Relaxed structures: P-3m1 PtSe2(0001) on P63/mmc C(0001)

3 cells of PtSe2(0001) on 7 of C(0001), with [01-10] along [5-4-10]; the film is strained by +0.6% and +0.6% in the plane and −0.9% along its normal. The learned potential PET-MAD placed the film on the substrate, for up to three pairs of terminations. DFT then relaxed up to 6 Å on each side of the interface, with the rest of the substrate held and the rest of the film rigid, and the same atoms of each slab alone.

The interface (56 C, 9 Pt and 18 Se atoms), relaxed in r2SCAN+rVV10:
83
Lattice="-1.228 6.3809 0 -4.912 -4.2539 0 0 0 40.32" pbc="T T F"
C -4.931 -2.84 6.683
C -3.703 -2.132 6.683
C -3.703 -0.713 6.683
C -1.247 -0.713 6.683
C -4.931 -0.005 6.683
C -2.475 -0.005 6.683
C -0.019 -0.005 6.683
C -4.931 1.413 6.683
C -2.475 1.413 6.683
C -3.703 2.122 6.683
C -1.247 2.122 6.683
C -3.703 3.54 6.683
C -1.247 3.54 6.683
C -2.475 4.249 6.683
C -3.69 -2.129 10.186
C -4.918 -1.42 10.186
C -2.462 -1.42 10.186
C -4.918 -0.002 10.186
C -2.462 -0.002 10.186
C -0.006 -0.002 10.186
C -3.69 0.707 10.186
C -1.234 0.707 10.186
C -3.69 2.125 10.186
C -1.234 2.125 10.186
C -4.918 2.834 10.186
C -2.462 2.834 10.186
C -2.462 4.252 10.186
C -1.234 4.961 10.186
C -4.884 -2.894 13.569
C -3.657 -2.186 13.569
C -3.656 -0.766 13.569
C -1.198 -0.768 13.571
C -4.884 -0.059 13.57
C -2.426 -0.061 13.57
C -4.885 1.36 13.571
C -2.428 1.359 13.57
C -6.112 2.068 13.571
C -3.656 2.067 13.57
C -1.2 2.067 13.569
C -3.656 3.487 13.57
C -1.199 3.486 13.57
C -2.426 4.193 13.571
C -3.686 -2.141 16.949
C -2.459 -1.433 16.943
C -4.915 -0.015 16.945
C -2.459 -0.014 16.946
C -3.687 0.693 16.938
C -3.687 2.112 16.939
C -4.914 2.82 16.948
C -2.46 2.82 16.943
C -2.46 4.239 16.938
C -1.231 4.947 16.944
C -4.915 -1.434 16.953
C -1.232 0.694 16.955
C -1.231 2.114 16.955
C -1.231 6.367 16.951
Se -4.705 -2.763 20.391
Se -3.475 0.784 20.394
Se -2.246 4.328 20.394
Pt -3.066 -1.344 21.692
Pt -5.523 1.492 21.694
Pt -1.838 2.202 21.693
Se -5.112 -0.635 22.97
Se -1.429 0.075 22.97
Se -3.886 2.91 22.97
Se -4.711 -2.763 25.625
Se -3.483 0.782 25.625
Se -2.255 4.327 25.625
Pt -3.074 -1.345 26.915
Pt -5.53 1.491 26.915
Pt -1.846 2.2 26.915
Se -5.12 -0.636 28.206
Se -1.437 0.073 28.206
Se -3.893 2.909 28.206
Se -4.707 -2.766 30.895
Se -3.479 0.779 30.895
Se -2.251 4.324 30.895
Pt -3.069 -1.348 32.17
Pt -5.525 1.488 32.17
Pt -1.841 2.197 32.17
Se -5.116 -0.639 33.465
Se -1.432 0.07 33.465
Se -3.888 2.906 33.465

The strained slab of P-3m1 PtSe2(0001) alone (9 Pt and 18 Se atoms), relaxed in r2SCAN+rVV10:
27
Lattice="-1.228 6.3809 0 -4.912 -4.2539 0 0 0 26.88" pbc="T T F"
Se -4.703 -2.773 6.89
Se -3.474 0.771 6.89
Se -2.247 4.317 6.891
Pt -3.066 -1.354 8.185
Pt -5.521 1.482 8.185
Pt -1.838 2.19 8.185
Se -5.114 -0.647 9.459
Se -1.429 0.063 9.46
Se -3.885 2.899 9.462
Se -4.705 -2.764 12.15
Se -3.477 0.78 12.15
Se -2.249 4.325 12.15
Pt -3.068 -1.346 13.44
Pt -5.524 1.489 13.44
Pt -1.84 2.199 13.44
Se -5.114 -0.638 14.731
Se -1.431 0.071 14.731
Se -3.886 2.907 14.731
Se -4.701 -2.768 17.42
Se -3.473 0.777 17.42
Se -2.245 4.322 17.42
Pt -3.063 -1.35 18.695
Pt -5.519 1.486 18.695
Pt -1.835 2.195 18.695
Se -5.11 -0.641 19.99
Se -1.426 0.068 19.99
Se -3.882 2.904 19.99
